Relaxed structures from a DFT study of B at the Σ7 (321)[-111] symmetric tilt grain boundary in fcc Rh

They can include metastable forms and reference structures, such as a clean host or a free molecule. Learned potentials proposed many of the starting structures, and made any amorphous part.

A periodic cell (1 B and 144 Rh atoms), relaxed in r2SCAN with the first 24 atoms held:
145
Lattice="8.7772 -4.1051 0 2.1943 8.2103 0 0 0 24.8754" pbc="T T T"
Rh 4.859 -0.434 0.525
Rh 2.664 3.671 0.525
Rh 9.247 3.671 0.525
Rh 2.851 1.184 0.847
Rh 9.433 1.184 0.847
Rh 7.239 5.289 0.847
Rh 9.316 -1.677 1.377
Rh 7.122 2.428 1.377
Rh 4.928 6.534 1.377
Rh 0.515 -0.152 1.903
Rh 7.097 -0.152 1.903
Rh 4.903 3.953 1.903
Rh 3.806 -0.152 22.973
Rh 1.611 3.953 22.973
Rh 8.194 3.953 22.973
Rh 6.025 -1.676 23.498
Rh 3.831 2.429 23.498
Rh 10.413 2.429 23.498
Rh 8.336 -2.921 24.029
Rh 6.142 1.184 24.029
Rh 3.947 5.289 24.029
Rh 1.568 -0.434 24.351
Rh 8.15 -0.434 24.351
Rh 5.956 3.671 24.351
Rh 7.135 -2.773 2.42
Rh 4.94 1.333 2.42
Rh 2.746 5.438 2.42
Rh 4.925 -1.331 2.943
Rh 2.731 2.773 2.943
Rh 9.315 2.774 2.943
Rh 2.729 0.14 3.405
Rh 9.312 0.14 3.401
Rh 7.117 4.245 3.404
Rh 0.545 1.612 3.931
Rh 7.127 1.614 3.929
Rh 4.933 5.719 3.931
Rh 7.128 -1.027 4.434
Rh 4.934 3.077 4.436
Rh 2.74 7.183 4.436
Rh 4.936 0.434 4.96
Rh 2.741 4.538 4.957
Rh 9.324 4.54 4.958
Rh 4.934 -2.211 5.46
Rh 2.741 1.893 5.46
Rh 9.324 1.892 5.458
Rh 2.731 -0.742 5.945
Rh 9.314 -0.742 5.937
Rh 7.119 3.362 5.943
Rh 0.548 0.74 6.48
Rh 7.13 0.74 6.476
Rh 4.935 4.843 6.478
Rh 7.121 -1.895 6.96
Rh 4.926 2.208 6.965
Rh 2.733 6.312 6.96
Rh 4.924 -0.436 7.466
Rh 2.731 3.666 7.463
Rh 9.313 3.665 7.457
Rh 2.731 1.025 7.99
Rh 9.316 1.018 7.979
Rh 7.118 5.129 7.985
Rh 9.309 -1.615 8.49
Rh 7.12 2.486 8.493
Rh 4.923 6.595 8.49
Rh 0.543 -0.148 9.014
Rh 7.132 -0.144 9.013
Rh 4.934 3.96 9.016
Rh 7.116 -2.787 9.462
Rh 4.936 1.326 9.486
Rh 2.745 5.429 9.48
Rh 4.919 -1.34 10.001
Rh 2.731 2.775 10.004
Rh 9.315 2.764 9.988
Rh 2.762 0.148 10.528
Rh 9.352 0.161 10.521
Rh 7.142 4.254 10.515
Rh 0.584 1.654 11.04
Rh 7.138 1.67 11.061
Rh 4.949 5.779 11.063
Rh 7.03 -1.141 11.549
Rh 4.826 2.924 11.584
Rh 2.641 7.023 11.577
Rh 4.998 0.43 11.904
Rh 2.821 4.54 11.906
Rh 9.363 4.499 11.887
B 8.389 -2.178 12.936
Rh 1.769 0.404 12.973
Rh 8.316 0.457 12.97
Rh 6.129 4.532 12.963
Rh 3.751 -1.197 13.296
Rh 1.564 2.934 13.322
Rh 8.121 2.911 13.299
Rh 6.047 -2.423 13.828
Rh 3.869 1.686 13.821
Rh 1.672 5.78 13.828
Rh 6.063 0.171 14.336
Rh 3.887 4.263 14.339
Rh 10.467 4.262 14.309
Rh 8.231 -1.325 14.891
Rh 6.042 2.779 14.874
Rh 3.852 6.871 14.878
Rh 1.685 1.317 15.405
Rh 8.25 1.326 15.401
Rh 6.063 5.435 15.395
Rh 3.865 -0.14 15.853
Rh 1.67 3.965 15.868
Rh 8.258 3.966 15.855
Rh 6.048 -1.603 16.389
Rh 3.855 2.496 16.383
Rh 10.439 2.488 16.389
Rh 8.242 -3.08 16.893
Rh 6.044 1.027 16.887
Rh 3.85 5.128 16.887
Rh 1.652 -0.438 17.413
Rh 8.234 -0.423 17.444
Rh 6.043 3.673 17.41
Rh 1.65 2.21 17.913
Rh 8.234 2.214 17.912
Rh 6.04 6.318 17.913
Rh 3.854 0.742 18.395
Rh 1.66 4.843 18.405
Rh 8.243 4.849 18.394
Rh 6.036 -0.737 18.936
Rh 3.844 3.364 18.933
Rh 10.425 3.365 18.931
Rh 8.239 -2.21 19.418
Rh 6.045 1.897 19.416
Rh 3.85 6 19.417
Rh 1.656 0.435 19.916
Rh 8.237 0.442 19.934
Rh 6.044 4.542 19.915
Rh 3.847 -1.024 20.44
Rh 1.653 3.081 20.439
Rh 8.237 3.084 20.439
Rh 6.037 -2.491 20.944
Rh 3.843 1.613 20.945
Rh 1.65 5.721 20.949
Rh 6.024 0.142 21.474
Rh 3.832 4.246 21.472
Rh 10.415 4.247 21.472
Rh 8.222 -1.332 21.933
Rh 6.027 2.777 21.931
Rh 3.833 6.88 21.933
Rh 1.652 1.333 22.454
Rh 8.234 1.333 22.454
Rh 6.039 5.439 22.454

A periodic cell (1 B and 143 Rh atoms), relaxed in r2SCAN with the first 24 atoms held:
144
Lattice="8.7772 -4.1051 0 2.1943 8.2103 0 0 0 24.8754" pbc="T T T"
Rh 4.859 -0.434 0.525
Rh 2.664 3.671 0.525
Rh 9.247 3.671 0.525
Rh 2.851 1.184 0.847
Rh 9.433 1.184 0.847
Rh 7.239 5.289 0.847
Rh 9.316 -1.677 1.377
Rh 7.122 2.428 1.377
Rh 4.928 6.534 1.377
Rh 0.515 -0.152 1.903
Rh 7.097 -0.152 1.903
Rh 4.903 3.953 1.903
Rh 3.806 -0.152 22.973
Rh 1.611 3.953 22.973
Rh 8.194 3.953 22.973
Rh 6.025 -1.676 23.498
Rh 3.831 2.429 23.498
Rh 10.413 2.429 23.498
Rh 8.336 -2.921 24.029
Rh 6.142 1.184 24.029
Rh 3.947 5.289 24.029
Rh 1.568 -0.434 24.351
Rh 8.15 -0.434 24.351
Rh 5.956 3.671 24.351
Rh 7.127 -2.777 2.432
Rh 4.934 1.329 2.432
Rh 2.74 5.435 2.433
Rh 2.723 2.771 2.949
Rh 4.916 -1.334 2.951
Rh 9.305 2.771 2.951
Rh 2.718 0.137 3.42
Rh 9.3 0.137 3.413
Rh 7.105 4.244 3.418
Rh 0.533 1.611 3.941
Rh 7.114 1.612 3.944
Rh 4.92 5.717 3.947
Rh 7.114 -1.031 4.449
Rh 4.917 3.075 4.452
Rh 2.724 7.177 4.457
Rh 4.917 0.431 4.978
Rh 2.723 4.53 4.975
Rh 9.303 4.534 4.976
Rh 4.912 -2.213 5.481
Rh 2.721 1.888 5.479
Rh 9.301 1.885 5.477
Rh 2.711 -0.741 5.984
Rh 9.295 -0.746 5.964
Rh 7.096 3.357 5.968
Rh 0.522 0.73 6.489
Rh 7.103 0.733 6.502
Rh 4.905 4.839 6.501
Rh 7.091 -1.902 6.982
Rh 4.898 2.206 6.991
Rh 2.704 6.303 6.987
Rh 4.89 -0.439 7.497
Rh 2.7 3.663 7.504
Rh 9.287 3.654 7.488
Rh 2.701 1.024 8.029
Rh 9.284 1.012 8.014
Rh 7.085 5.12 8.009
Rh 9.28 -1.621 8.5
Rh 7.094 2.475 8.53
Rh 4.88 6.569 8.538
Rh 0.513 -0.165 9.024
Rh 7.059 -0.151 9.038
Rh 4.897 3.953 9.057
Rh 7.096 -2.786 9.503
Rh 4.891 1.343 9.529
Rh 2.704 5.376 9.591
Rh 9.288 2.755 10.036
Rh 4.869 -1.351 10.052
Rh 2.682 2.768 10.075
Rh 7.124 4.239 10.538
Rh 2.726 0.121 10.55
Rh 9.283 0.116 10.566
Rh 0.497 1.617 11.023
Rh 7.083 1.68 11.115
Rh 4.896 5.721 11.098
Rh 6.996 -1.164 11.608
Rh 2.649 7.049 11.583
Rh 4.724 2.97 11.652
B 2.116 5.019 11.707
Rh 4.967 0.443 11.93
Rh 9.362 4.546 11.918
Rh 1.94 3.215 12.785
Rh 8.382 0.425 12.976
Rh 1.761 0.524 12.952
Rh 6.174 4.526 12.955
Rh 3.721 -1.209 13.261
Rh 8.154 2.902 13.306
Rh 1.764 5.749 13.717
Rh 6.065 -2.413 13.831
Rh 3.877 1.698 13.854
Rh 6.118 0.168 14.308
Rh 3.932 4.272 14.306
Rh 10.495 4.266 14.306
Rh 8.29 -1.323 14.842
Rh 3.861 6.907 14.837
Rh 6.074 2.783 14.87
Rh 1.678 1.359 15.349
Rh 8.286 1.323 15.391
Rh 6.085 5.45 15.381
Rh 3.888 -0.13 15.824
Rh 1.714 3.968 15.778
Rh 8.277 3.967 15.843
Rh 6.083 -1.598 16.363
Rh 3.871 2.504 16.372
Rh 10.455 2.507 16.354
Rh 8.265 -3.068 16.855
Rh 6.067 1.029 16.869
Rh 3.87 5.143 16.852
Rh 1.674 -0.423 17.383
Rh 8.265 -0.432 17.389
Rh 6.059 3.678 17.399
Rh 1.669 2.221 17.891
Rh 8.254 2.217 17.9
Rh 6.071 6.327 17.89
Rh 3.872 0.752 18.373
Rh 1.677 4.85 18.36
Rh 8.261 4.852 18.382
Rh 6.056 -0.735 18.921
Rh 3.855 3.377 18.916
Rh 10.44 3.371 18.914
Rh 8.255 -2.206 19.398
Rh 6.058 1.901 19.404
Rh 3.865 6.014 19.384
Rh 1.668 0.442 19.899
Rh 8.251 0.437 19.9
Rh 6.054 4.549 19.904
Rh 3.859 -1.019 20.425
Rh 1.664 3.086 20.429
Rh 8.246 3.084 20.429
Rh 6.046 -2.488 20.938
Rh 3.852 1.619 20.932
Rh 1.659 5.719 20.924
Rh 6.033 0.145 21.465
Rh 10.422 4.245 21.458
Rh 3.839 4.254 21.461
Rh 8.229 -1.329 21.924
Rh 6.033 2.779 21.925
Rh 3.84 6.884 21.92
Rh 1.655 1.333 22.444
Rh 8.24 1.333 22.444
Rh 6.043 5.44 22.448

A periodic cell (1 B and 144 Rh atoms), relaxed in r2SCAN with the first 24 atoms held:
145
Lattice="8.7772 -4.1051 0 2.1943 8.2103 0 0 0 24.8754" pbc="T T T"
Rh 4.859 -0.434 0.525
Rh 2.664 3.671 0.525
Rh 9.247 3.671 0.525
Rh 2.851 1.184 0.847
Rh 9.433 1.184 0.847
Rh 7.239 5.289 0.847
Rh 9.316 -1.677 1.377
Rh 7.122 2.428 1.377
Rh 4.928 6.534 1.377
Rh 0.515 -0.152 1.903
Rh 7.097 -0.152 1.903
Rh 4.903 3.953 1.903
Rh 3.806 -0.152 22.973
Rh 1.611 3.953 22.973
Rh 8.194 3.953 22.973
Rh 6.025 -1.676 23.498
Rh 3.831 2.429 23.498
Rh 10.413 2.429 23.498
Rh 8.336 -2.921 24.029
Rh 6.142 1.184 24.029
Rh 3.947 5.289 24.029
Rh 1.568 -0.434 24.351
Rh 8.15 -0.434 24.351
Rh 5.956 3.671 24.351
Rh 7.136 -2.772 2.415
Rh 4.943 1.332 2.416
Rh 2.748 5.437 2.41
Rh 4.928 -1.333 2.94
Rh 2.734 2.768 2.936
Rh 9.316 2.774 2.938
Rh 2.733 0.138 3.398
Rh 9.313 0.139 3.392
Rh 7.121 4.244 3.4
Rh 0.548 1.612 3.922
Rh 7.131 1.612 3.925
Rh 4.938 5.714 3.921
Rh 7.133 -1.029 4.43
Rh 4.939 3.074 4.431
Rh 2.746 7.179 4.426
Rh 2.747 4.536 4.933
Rh 9.328 4.537 4.949
Rh 4.942 0.432 4.954
Rh 2.749 1.888 5.448
Rh 9.328 1.891 5.444
Rh 4.94 -2.215 5.452
Rh 2.741 -0.747 5.931
Rh 9.319 -0.744 5.926
Rh 7.125 3.359 5.938
Rh 0.555 0.731 6.455
Rh 7.137 0.737 6.47
Rh 4.941 4.838 6.465
Rh 2.74 6.304 6.942
Rh 7.126 -1.901 6.95
Rh 4.936 2.205 6.959
Rh 2.73 3.677 7.427
Rh 9.318 3.661 7.447
Rh 4.936 -0.445 7.455
Rh 2.744 1.009 7.97
Rh 9.332 1.018 7.965
Rh 7.121 5.118 7.972
Rh 9.316 -1.626 8.445
Rh 7.138 2.484 8.489
Rh 4.945 6.585 8.481
Rh 0.559 -0.171 8.955
Rh 7.142 -0.154 9.002
Rh 4.953 3.962 9.007
Rh 7.108 -2.79 9.462
Rh 4.963 1.308 9.483
Rh 2.761 5.436 9.466
Rh 2.808 2.748 9.913
Rh 4.94 -1.337 9.997
Rh 9.332 2.772 9.994
Rh 2.778 0.131 10.538
Rh 9.29 0.183 10.499
Rh 7.146 4.249 10.526
Rh 0.48 1.498 10.95
Rh 4.968 5.776 11.039
Rh 7.15 1.665 11.067
Rh 7.027 -1.187 11.577
Rh 4.869 2.919 11.573
B 1.676 2.965 11.573
Rh 2.661 7.066 11.561
Rh 5.023 0.425 11.914
Rh 9.352 4.524 11.917
Rh 2.879 4.589 11.962
Rh 8.322 0.404 12.987
Rh 1.741 0.479 12.989
Rh 6.116 4.54 12.974
Rh 3.734 -1.179 13.29
Rh 8.111 2.896 13.296
Rh 1.634 3.014 13.554
Rh 6.05 -2.417 13.832
Rh 3.889 1.674 13.836
Rh 1.666 5.797 13.85
Rh 6.078 0.157 14.348
Rh 10.461 4.279 14.343
Rh 3.89 4.273 14.384
Rh 8.227 -1.327 14.912
Rh 6.044 2.784 14.889
Rh 3.843 6.898 14.877
Rh 1.661 1.306 15.443
Rh 8.246 1.336 15.406
Rh 6.056 5.449 15.399
Rh 3.862 -0.138 15.865
Rh 8.249 3.975 15.857
Rh 1.659 4.004 15.966
Rh 6.043 -1.603 16.399
Rh 3.848 2.499 16.399
Rh 10.43 2.512 16.398
Rh 8.233 -3.076 16.903
Rh 6.038 1.033 16.895
Rh 3.851 5.147 16.906
Rh 1.65 -0.437 17.439
Rh 8.227 -0.424 17.436
Rh 6.038 3.679 17.418
Rh 1.648 2.216 17.941
Rh 8.229 2.223 17.923
Rh 6.038 6.323 17.922
Rh 3.852 0.744 18.405
Rh 1.657 4.866 18.437
Rh 8.239 4.853 18.403
Rh 6.034 -0.733 18.942
Rh 3.842 3.37 18.943
Rh 10.422 3.373 18.947
Rh 8.234 -2.206 19.427
Rh 6.042 1.901 19.421
Rh 3.851 6.002 19.434
Rh 1.653 0.439 19.931
Rh 8.234 0.443 19.93
Rh 6.042 4.544 19.923
Rh 3.845 -1.023 20.447
Rh 8.233 3.085 20.445
Rh 1.651 3.084 20.453
Rh 6.035 -2.488 20.949
Rh 3.842 1.616 20.95
Rh 1.645 5.725 20.96
Rh 6.025 0.145 21.476
Rh 3.832 4.248 21.479
Rh 10.413 4.251 21.48
Rh 8.219 -1.327 21.937
Rh 6.026 2.776 21.935
Rh 3.832 6.882 21.941
Rh 1.651 1.335 22.461
Rh 8.232 1.337 22.463
Rh 6.039 5.439 22.459

A periodic cell (1 B and 144 Rh atoms), relaxed in r2SCAN with the first 24 atoms held:
145
Lattice="8.7772 -4.1051 0 2.1943 8.2103 0 0 0 24.8754" pbc="T T T"
Rh 4.859 -0.434 0.525
Rh 2.664 3.671 0.525
Rh 9.247 3.671 0.525
Rh 2.851 1.184 0.847
Rh 9.433 1.184 0.847
Rh 7.239 5.289 0.847
Rh 9.316 -1.677 1.377
Rh 7.122 2.428 1.377
Rh 4.928 6.534 1.377
Rh 0.515 -0.152 1.903
Rh 7.097 -0.152 1.903
Rh 4.903 3.953 1.903
Rh 3.806 -0.152 22.973
Rh 1.611 3.953 22.973
Rh 8.194 3.953 22.973
Rh 6.025 -1.676 23.498
Rh 3.831 2.429 23.498
Rh 10.413 2.429 23.498
Rh 8.336 -2.921 24.029
Rh 6.142 1.184 24.029
Rh 3.947 5.289 24.029
Rh 1.568 -0.434 24.351
Rh 8.15 -0.434 24.351
Rh 5.956 3.671 24.351
Rh 7.136 -2.77 2.417
Rh 4.941 1.335 2.418
Rh 2.748 5.439 2.419
Rh 4.926 -1.327 2.941
Rh 2.733 2.778 2.942
Rh 9.316 2.773 2.939
Rh 2.73 0.144 3.403
Rh 9.315 0.143 3.4
Rh 7.118 4.251 3.398
Rh 0.548 1.617 3.925
Rh 7.129 1.619 3.921
Rh 4.934 5.723 3.929
Rh 7.132 -1.023 4.43
Rh 4.934 3.086 4.431
Rh 2.743 7.187 4.431
Rh 9.329 4.547 4.946
Rh 4.935 0.441 4.953
Rh 2.745 4.544 4.96
Rh 9.324 1.905 5.45
Rh 4.935 -2.204 5.453
Rh 2.745 1.9 5.456
Rh 2.732 -0.74 5.94
Rh 9.316 -0.745 5.942
Rh 7.127 3.374 5.922
Rh 0.559 0.742 6.473
Rh 7.125 0.741 6.45
Rh 4.943 4.851 6.48
Rh 7.131 -1.897 6.948
Rh 4.924 2.214 6.956
Rh 2.744 6.324 6.965
Rh 9.329 3.693 7.444
Rh 4.915 -0.424 7.454
Rh 2.742 3.668 7.472
Rh 9.375 1.017 7.924
Rh 2.737 1.03 7.987
Rh 7.13 5.155 7.992
Rh 7.057 2.58 8.434
Rh 9.329 -1.635 8.498
Rh 4.931 6.603 8.496
Rh 7.055 -0.235 8.987
Rh 0.57 -0.146 9.011
Rh 4.932 3.975 9.042
Rh 7.136 -2.786 9.503
Rh 4.917 1.34 9.497
Rh 2.772 5.435 9.505
B 8.174 1.319 9.586
Rh 4.911 -1.323 10.023
Rh 2.731 2.773 10.013
Rh 9.391 2.855 10.049
Rh 2.764 0.153 10.54
Rh 7.143 4.294 10.549
Rh 9.386 0.084 10.656
Rh 0.557 1.634 11.067
Rh 4.953 5.79 11.079
Rh 7.103 1.733 11.256
Rh 7.018 -1.164 11.62
Rh 4.799 2.928 11.6
Rh 2.648 7.032 11.621
Rh 4.99 0.428 11.923
Rh 2.836 4.544 11.938
Rh 9.387 4.562 11.944
Rh 1.747 0.429 12.983
Rh 8.321 0.415 13.041
Rh 6.128 4.524 12.977
Rh 3.743 -1.2 13.303
Rh 1.553 2.914 13.309
Rh 8.163 2.936 13.359
Rh 3.859 1.672 13.843
Rh 1.677 5.772 13.842
Rh 6.049 -2.431 13.852
Rh 6.071 0.146 14.357
Rh 3.886 4.249 14.352
Rh 10.469 4.252 14.354
Rh 8.235 -1.347 14.899
Rh 6.045 2.766 14.885
Rh 3.849 6.872 14.882
Rh 1.666 1.321 15.404
Rh 8.248 1.323 15.43
Rh 6.053 5.426 15.402
Rh 3.86 -0.148 15.864
Rh 1.669 3.955 15.865
Rh 8.25 3.959 15.88
Rh 6.043 -1.618 16.397
Rh 3.853 2.487 16.391
Rh 10.436 2.487 16.395
Rh 8.237 -3.089 16.899
Rh 6.04 1.019 16.897
Rh 3.847 5.125 16.893
Rh 1.65 -0.441 17.419
Rh 8.233 -0.443 17.427
Rh 6.038 3.666 17.42
Rh 1.65 2.205 17.921
Rh 8.232 2.207 17.929
Rh 6.037 6.311 17.919
Rh 3.852 0.736 18.402
Rh 1.658 4.84 18.402
Rh 8.24 4.842 18.408
Rh 6.034 -0.745 18.94
Rh 3.841 3.361 18.937
Rh 10.424 3.359 18.941
Rh 8.238 -2.216 19.423
Rh 6.043 1.891 19.422
Rh 3.849 5.995 19.42
Rh 1.654 0.431 19.922
Rh 8.236 0.432 19.924
Rh 6.042 4.537 19.922
Rh 3.846 -1.028 20.443
Rh 1.652 3.076 20.444
Rh 8.235 3.077 20.447
Rh 3.842 1.611 20.947
Rh 1.648 5.715 20.949
Rh 6.036 -2.494 20.951
Rh 6.025 0.14 21.476
Rh 3.831 4.244 21.474
Rh 10.414 4.244 21.476
Rh 8.221 -1.332 21.935
Rh 6.026 2.773 21.935
Rh 3.832 6.878 21.934
Rh 1.651 1.332 22.457
Rh 8.234 1.332 22.458
Rh 6.039 5.437 22.457

A periodic cell (1 B and 144 Rh atoms), relaxed in r2SCAN with the first 24 atoms held:
145
Lattice="8.7772 -4.1051 0 2.1943 8.2103 0 0 0 24.8754" pbc="T T T"
Rh 4.859 -0.434 0.525
Rh 2.664 3.671 0.525
Rh 9.247 3.671 0.525
Rh 2.851 1.184 0.847
Rh 9.433 1.184 0.847
Rh 7.239 5.289 0.847
Rh 9.316 -1.677 1.377
Rh 7.122 2.428 1.377
Rh 4.928 6.534 1.377
Rh 0.515 -0.152 1.903
Rh 7.097 -0.152 1.903
Rh 4.903 3.953 1.903
Rh 3.806 -0.152 22.973
Rh 1.611 3.953 22.973
Rh 8.194 3.953 22.973
Rh 6.025 -1.676 23.498
Rh 3.831 2.429 23.498
Rh 10.413 2.429 23.498
Rh 8.336 -2.921 24.029
Rh 6.142 1.184 24.029
Rh 3.947 5.289 24.029
Rh 1.568 -0.434 24.351
Rh 8.15 -0.434 24.351
Rh 5.956 3.671 24.351
Rh 7.134 -2.768 2.417
Rh 4.939 1.338 2.416
Rh 2.745 5.441 2.417
Rh 4.926 -1.324 2.942
Rh 2.731 2.78 2.942
Rh 9.313 2.779 2.941
Rh 2.729 0.149 3.402
Rh 9.31 0.146 3.4
Rh 7.115 4.255 3.401
Rh 0.545 1.622 3.927
Rh 7.124 1.625 3.925
Rh 4.931 5.729 3.928
Rh 7.129 -1.014 4.432
Rh 4.932 3.09 4.434
Rh 2.738 7.194 4.433
Rh 9.321 4.552 4.948
Rh 4.933 0.451 4.954
Rh 2.738 4.551 4.953
Rh 4.93 -2.195 5.453
Rh 2.74 1.909 5.458
Rh 9.321 1.906 5.451
Rh 2.73 -0.726 5.938
Rh 9.31 -0.726 5.942
Rh 7.115 3.381 5.937
Rh 0.543 0.749 6.474
Rh 7.136 0.761 6.463
Rh 4.932 4.857 6.474
Rh 7.112 -1.88 6.944
Rh 4.928 2.229 6.96
Rh 2.733 6.327 6.954
Rh 9.314 3.687 7.443
Rh 4.917 -0.417 7.456
Rh 2.733 3.691 7.466
Rh 2.729 1.044 7.985
Rh 9.327 1.061 7.977
Rh 7.106 5.158 7.975
Rh 9.343 -1.605 8.461
Rh 7.123 2.531 8.493
Rh 4.923 6.615 8.485
Rh 0.549 -0.144 9.001
Rh 7.071 -0.044 8.986
Rh 4.937 3.989 9.022
Rh 7.057 -2.832 9.466
Rh 4.918 1.364 9.486
Rh 2.768 5.454 9.48
Rh 4.877 -1.298 9.996
Rh 2.751 2.803 10.007
Rh 9.309 2.799 9.999
B 8.16 -1.241 10.189
Rh 2.741 0.17 10.52
Rh 7.133 4.277 10.546
Rh 9.419 0.29 10.613
Rh 7.124 1.704 11.097
Rh 4.96 5.805 11.085
Rh 0.646 1.614 11.15
Rh 4.829 2.957 11.581
Rh 2.647 7.065 11.585
Rh 6.809 -1.214 11.75
Rh 4.941 0.481 11.907
Rh 9.385 4.496 11.933
Rh 2.854 4.559 11.928
Rh 1.803 0.384 13.028
Rh 8.319 0.407 12.968
Rh 6.131 4.517 12.983
Rh 3.787 -1.213 13.321
Rh 1.588 2.918 13.325
Rh 8.132 2.889 13.323
Rh 1.672 5.757 13.832
Rh 6.061 -2.508 13.898
Rh 3.88 1.677 13.857
Rh 6.076 0.117 14.333
Rh 10.489 4.23 14.347
Rh 3.891 4.244 14.355
Rh 8.25 -1.355 14.873
Rh 6.052 2.748 14.889
Rh 3.861 6.843 14.891
Rh 1.673 1.316 15.415
Rh 8.255 1.301 15.402
Rh 6.066 5.401 15.413
Rh 3.872 -0.161 15.865
Rh 1.673 3.945 15.868
Rh 8.263 3.926 15.888
Rh 6.055 -1.634 16.398
Rh 3.86 2.477 16.398
Rh 10.445 2.47 16.39
Rh 8.246 -3.098 16.891
Rh 6.048 1.001 16.892
Rh 3.856 5.111 16.899
Rh 1.658 -0.453 17.421
Rh 8.24 -0.455 17.418
Rh 6.047 3.648 17.425
Rh 1.656 2.196 17.924
Rh 8.239 2.186 17.922
Rh 6.045 6.3 17.921
Rh 3.858 0.725 18.402
Rh 1.664 4.83 18.404
Rh 8.248 4.829 18.405
Rh 6.041 -0.755 18.938
Rh 10.43 3.35 18.937
Rh 3.847 3.35 18.943
Rh 8.242 -2.224 19.421
Rh 6.048 1.879 19.421
Rh 3.855 5.986 19.421
Rh 1.658 0.424 19.921
Rh 8.241 0.421 19.922
Rh 6.047 4.528 19.923
Rh 3.851 -1.035 20.443
Rh 1.656 3.07 20.445
Rh 8.239 3.068 20.443
Rh 6.04 -2.501 20.948
Rh 3.845 1.604 20.949
Rh 1.651 5.71 20.949
Rh 6.028 0.134 21.476
Rh 3.834 4.24 21.476
Rh 10.416 4.239 21.474
Rh 8.222 -1.337 21.935
Rh 6.029 2.769 21.934
Rh 3.834 6.875 21.934
Rh 1.652 1.329 22.457
Rh 8.235 1.329 22.457
Rh 6.041 5.435 22.457

A periodic cell (1 B and 144 Rh atoms), relaxed in r2SCAN with the first 24 atoms held:
145
Lattice="8.7772 -4.1051 0 2.1943 8.2103 0 0 0 24.8754" pbc="T T T"
Rh 4.859 -0.434 0.525
Rh 2.664 3.671 0.525
Rh 9.247 3.671 0.525
Rh 2.851 1.184 0.847
Rh 9.433 1.184 0.847
Rh 7.239 5.289 0.847
Rh 9.316 -1.677 1.377
Rh 7.122 2.428 1.377
Rh 4.928 6.534 1.377
Rh 0.515 -0.152 1.903
Rh 7.097 -0.152 1.903
Rh 4.903 3.953 1.903
Rh 3.806 -0.152 22.973
Rh 1.611 3.953 22.973
Rh 8.194 3.953 22.973
Rh 6.025 -1.676 23.498
Rh 3.831 2.429 23.498
Rh 10.413 2.429 23.498
Rh 8.336 -2.921 24.029
Rh 6.142 1.184 24.029
Rh 3.947 5.289 24.029
Rh 1.568 -0.434 24.351
Rh 8.15 -0.434 24.351
Rh 5.956 3.671 24.351
Rh 7.135 -2.77 2.416
Rh 4.941 1.333 2.418
Rh 2.747 5.437 2.416
Rh 4.927 -1.329 2.941
Rh 2.732 2.771 2.937
Rh 9.313 2.774 2.939
Rh 2.731 0.141 3.403
Rh 9.312 0.141 3.399
Rh 7.119 4.247 3.4
Rh 0.546 1.616 3.919
Rh 7.128 1.615 3.928
Rh 4.936 5.72 3.927
Rh 7.127 -1.023 4.432
Rh 4.936 3.079 4.431
Rh 2.744 7.182 4.424
Rh 2.744 4.537 4.946
Rh 9.325 4.545 4.946
Rh 4.937 0.436 4.958
Rh 9.324 1.891 5.45
Rh 4.935 -2.208 5.454
Rh 2.745 1.899 5.452
Rh 2.734 -0.743 5.942
Rh 9.312 -0.737 5.934
Rh 7.122 3.365 5.936
Rh 0.546 0.757 6.441
Rh 7.131 0.743 6.475
Rh 4.94 4.841 6.471
Rh 2.731 6.293 6.938
Rh 7.124 -1.894 6.958
Rh 4.932 2.209 6.957
Rh 9.311 3.666 7.436
Rh 4.929 -0.436 7.464
Rh 2.732 3.672 7.456
Rh 2.756 1.039 7.973
Rh 9.32 1.034 7.98
Rh 7.117 5.124 7.976
Rh 9.32 -1.598 8.48
Rh 7.11 2.497 8.487
Rh 4.944 6.572 8.494
Rh 0.641 -0.168 8.872
Rh 7.128 -0.133 9.022
Rh 4.924 3.957 9.013
Rh 7.076 -2.727 9.453
Rh 4.935 1.33 9.488
Rh 2.748 5.422 9.498
Rh 4.908 -1.332 10.02
Rh 9.261 2.722 10.005
Rh 2.727 2.762 9.996
Rh 2.753 0.15 10.536
Rh 9.339 0.162 10.512
Rh 7.091 4.248 10.515
B 10.567 4.231 10.52
Rh 7.121 1.667 11.089
Rh 4.936 5.772 11.079
Rh 0.623 1.781 11.166
Rh 6.98 -1.142 11.6
Rh 4.826 2.934 11.587
Rh 2.688 6.987 11.746
Rh 4.977 0.442 11.918
Rh 2.791 4.489 11.913
Rh 9.242 4.56 12
Rh 8.343 0.395 12.97
Rh 1.794 0.45 13.013
Rh 6.143 4.528 12.981
Rh 3.746 -1.198 13.301
Rh 8.088 2.85 13.314
Rh 1.579 2.929 13.381
Rh 3.892 1.696 13.849
Rh 6.028 -2.374 13.903
Rh 1.664 5.753 13.861
Rh 6.085 0.172 14.346
Rh 3.885 4.262 14.35
Rh 10.475 4.253 14.356
Rh 8.238 -1.34 14.894
Rh 6.044 2.783 14.901
Rh 3.85 6.876 14.882
Rh 1.674 1.326 15.43
Rh 8.252 1.32 15.41
Rh 6.055 5.438 15.412
Rh 3.868 -0.14 15.863
Rh 1.671 3.962 15.895
Rh 8.258 3.966 15.856
Rh 6.05 -1.603 16.414
Rh 3.857 2.496 16.401
Rh 10.436 2.492 16.394
Rh 8.239 -3.084 16.899
Rh 6.043 1.027 16.9
Rh 3.852 5.134 16.899
Rh 1.654 -0.439 17.426
Rh 8.236 -0.436 17.429
Rh 6.044 3.674 17.424
Rh 1.652 2.208 17.933
Rh 8.234 2.211 17.919
Rh 6.039 6.317 17.925
Rh 3.854 0.741 18.405
Rh 1.659 4.847 18.41
Rh 8.244 4.846 18.406
Rh 6.037 -0.738 18.945
Rh 3.843 3.366 18.944
Rh 10.426 3.363 18.941
Rh 8.239 -2.213 19.426
Rh 6.045 1.896 19.422
Rh 3.851 5.998 19.425
Rh 1.655 0.433 19.926
Rh 8.238 0.436 19.925
Rh 6.044 4.54 19.924
Rh 3.848 -1.026 20.446
Rh 1.654 3.08 20.449
Rh 8.236 3.08 20.442
Rh 6.037 -2.492 20.95
Rh 3.844 1.612 20.95
Rh 1.649 5.719 20.952
Rh 6.027 0.143 21.478
Rh 3.833 4.247 21.477
Rh 10.415 4.246 21.477
Rh 8.221 -1.33 21.936
Rh 6.028 2.775 21.935
Rh 3.833 6.879 21.936
Rh 1.651 1.333 22.459
Rh 8.234 1.334 22.459
Rh 6.04 5.438 22.46
